Relaxed surfaces of YAlGa2 (P-3m1)

Miller indices refer to the conventional cell with roughly a = 6.0 Å, c = 7.4 Å. A slab's termination, or an adsorbate's site, needn't be the most stable one. Unless it was free, the lattice is the bulk crystal's, which may come from another functional.

A (0001) slab (6 Al, 12 Ga and 6 Y atoms), relaxed in r2SCAN:
24
Lattice="6.0001 0 0 -3.0001 5.1963 0 0 0 27.7366" pbc="T T F"
Y 3 1.732 7.688
Ga 0 1.869 7.692
Ga -1.381 4.262 7.692
Ga 1.381 4.262 7.692
Al -1.458 2.622 10.136
Al 1.458 2.622 10.136
Al 0 5.148 10.136
Y 0 0 10.17
Ga 1.528 0.882 12.555
Ga 4.472 0.882 12.555
Ga 3 3.432 12.555
Y 0 3.464 12.7
Y 3 1.732 15.036
Ga 0 1.764 15.181
Ga -1.472 4.314 15.181
Ga 1.472 4.314 15.181
Y 0 0 17.566
Al 3 0.048 17.601
Al 1.542 2.574 17.601
Al 4.458 2.574 17.601
Ga 1.619 0.934 20.045
Ga 4.382 0.934 20.045
Ga 3 3.327 20.045
Y 0 3.464 20.048

A (10-11) slab (9 Al, 18 Ga and 9 Y atoms), relaxed in r2SCAN:
36
Lattice="6.0001 0 0 3.0001 9.022 0 0 0 28.0435" pbc="T T F"
Ga 5.917 1.836 7.909
Y 2.92 0.988 8.467
Ga 1.521 3.583 9.001
Ga 4.316 3.586 8.999
Al 2.911 8.279 8.957
Al 2.918 5.683 9.661
Y 5.919 6.153 9.69
Ga 4.661 8.662 10.811
Ga 7.169 8.665 10.815
Ga 2.916 2.244 11.116
Y 5.917 1.937 11.202
Al 4.457 4.518 11.838
Al 7.376 4.518 11.841
Ga 5.916 6.898 12.612
Y 2.915 7.061 12.581
Ga 1.395 0.584 13.414
Ga 4.441 0.585 13.417
Y 2.916 3.036 14.022
Al 5.916 3.036 14.022
Ga 4.441 5.487 14.626
Ga 7.395 5.489 14.63
Ga 2.916 8.197 15.432
Y 5.916 8.033 15.463
Al 1.376 1.554 16.203
Al 4.457 1.555 16.205
Y 5.917 4.136 16.842
Ga 2.916 3.829 16.928
Ga 4.169 6.43 17.228
Ga 7.661 6.432 17.233
Al 2.918 0.389 18.382
Y 8.92 8.942 18.353
Ga 1.521 2.49 19.042
Ga 4.316 2.487 19.044
Al 5.911 6.816 19.086
Y 2.92 5.085 19.577
Ga 5.917 4.236 20.135

A (20-21) slab (15 Al, 30 Ga and 15 Y atoms), relaxed in r2SCAN:
60
Lattice="6.0001 0 0 3.0001 15.6391 0 0 0 25.1887" pbc="T T F"
Ga 1.603 0.927 7.632
Ga 4.397 0.927 7.632
Ga 3 3.42 7.566
Al 1.411 6.134 7.639
Al 4.589 6.134 7.639
Ga 6 8.474 7.551
Ga 4.367 11.47 7.638
Ga 7.633 11.47 7.638
Y 6 3.43 7.737
Al 3 13.868 7.741
Y 6 13.95 7.657
Y 3 8.776 7.752
Ga 4.584 7.747 10.037
Ga 7.417 7.747 10.037
Ga 3 10.637 10.043
Ga 1.526 2.656 10.141
Ga 4.474 2.656 10.141
Y 3 5.228 10.126
Al 6 5.24 10.135
Y 6 10.399 10.06
Al 4.5 13.071 10.116
Al 7.5 13.071 10.116
Ga 6 15.609 10.118
Y 6 0.091 10.222
Y 3 1.697 12.589
Ga 6 1.836 12.614
Al 1.5 4.366 12.594
Al 4.5 4.366 12.594
Ga 3 6.897 12.574
Y 6 7.036 12.599
Ga 4.542 9.649 12.602
Ga 7.458 9.649 12.602
Y 3 12.186 12.594
Al 6 12.186 12.594
Ga 4.542 14.723 12.586
Ga 7.458 14.723 12.586
Ga 1.474 6.077 15.047
Ga 4.527 6.077 15.047
Y 3 8.642 14.966
Al 3 3.493 15.053
Y 6 3.505 15.063
Ga 6 8.763 15.07
Al 4.5 11.301 15.073
Al 7.5 11.301 15.073
Ga 3 13.736 15.146
Y 6 13.973 15.129
Ga 1.584 0.986 15.152
Ga 4.417 0.986 15.152
Al 3 10.504 17.448
Y 3 15.596 17.437
Al 1.589 2.599 17.549
Al 4.411 2.599 17.549
Y 3 5.303 17.452
Y 6 10.422 17.531
Ga 3 0.259 17.637
Ga 6 5.313 17.622
Ga 4.603 7.806 17.557
Ga 7.397 7.806 17.557
Ga 4.367 12.902 17.551
Ga 7.633 12.902 17.551

A (10-12) slab (12 Al, 24 Ga and 12 Y atoms), relaxed in r2SCAN:
48
Lattice="6.0001 0 0 0 12.7436 0 0 0 27.3292" pbc="T T F"
Ga 1.605 6.428 7.775
Ga 4.269 6.428 7.775
Ga 5.937 4.647 8.726
Al 5.937 8.136 8.83
Ga 5.937 1.989 8.961
Y 2.937 4.04 9.097
Al 5.937 10.809 9.122
Y 2.937 8.783 9.163
Y 2.938 12.728 9.321
Al 1.466 6.4 10.554
Al 4.408 6.4 10.554
Ga 1.647 2.114 10.923
Ga 4.227 2.114 10.923
Ga 1.666 10.675 11.053
Ga 4.208 10.675 11.054
Y 5.937 4.238 12.023
Al 2.937 4.318 12.113
Ga 2.937 8.343 12.104
Y 5.937 -0.001 12.153
Y 5.937 8.561 12.154
Ga 2.937 0.117 12.299
Ga 1.452 6.357 13.518
Ga 4.422 6.357 13.518
Al 1.437 2.15 13.664
Al 4.437 2.15 13.665
Ga 1.422 10.686 13.811
Ga 4.452 10.686 13.811
Ga 5.937 4.182 15.03
Y 2.937 4.3 15.177
Y 2.937 8.482 15.176
Ga 5.937 8.7 15.225
Al 5.937 12.725 15.216
Y 2.937 0.061 15.307
Ga 1.208 6.368 16.275
Ga 4.666 6.367 16.276
Ga 1.227 2.185 16.406
Ga 4.647 2.185 16.406
Al 1.408 10.643 16.775
Al 4.466 10.643 16.775
Y 5.938 4.315 18.008
Y 5.937 0.259 18.232
Al 2.937 6.234 18.208
Y 5.937 8.26 18.166
Ga 2.937 2.31 18.368
Al 2.937 8.907 18.5
Ga 2.937 12.396 18.603
Ga 1.269 10.615 19.554
Ga 4.605 10.615 19.554
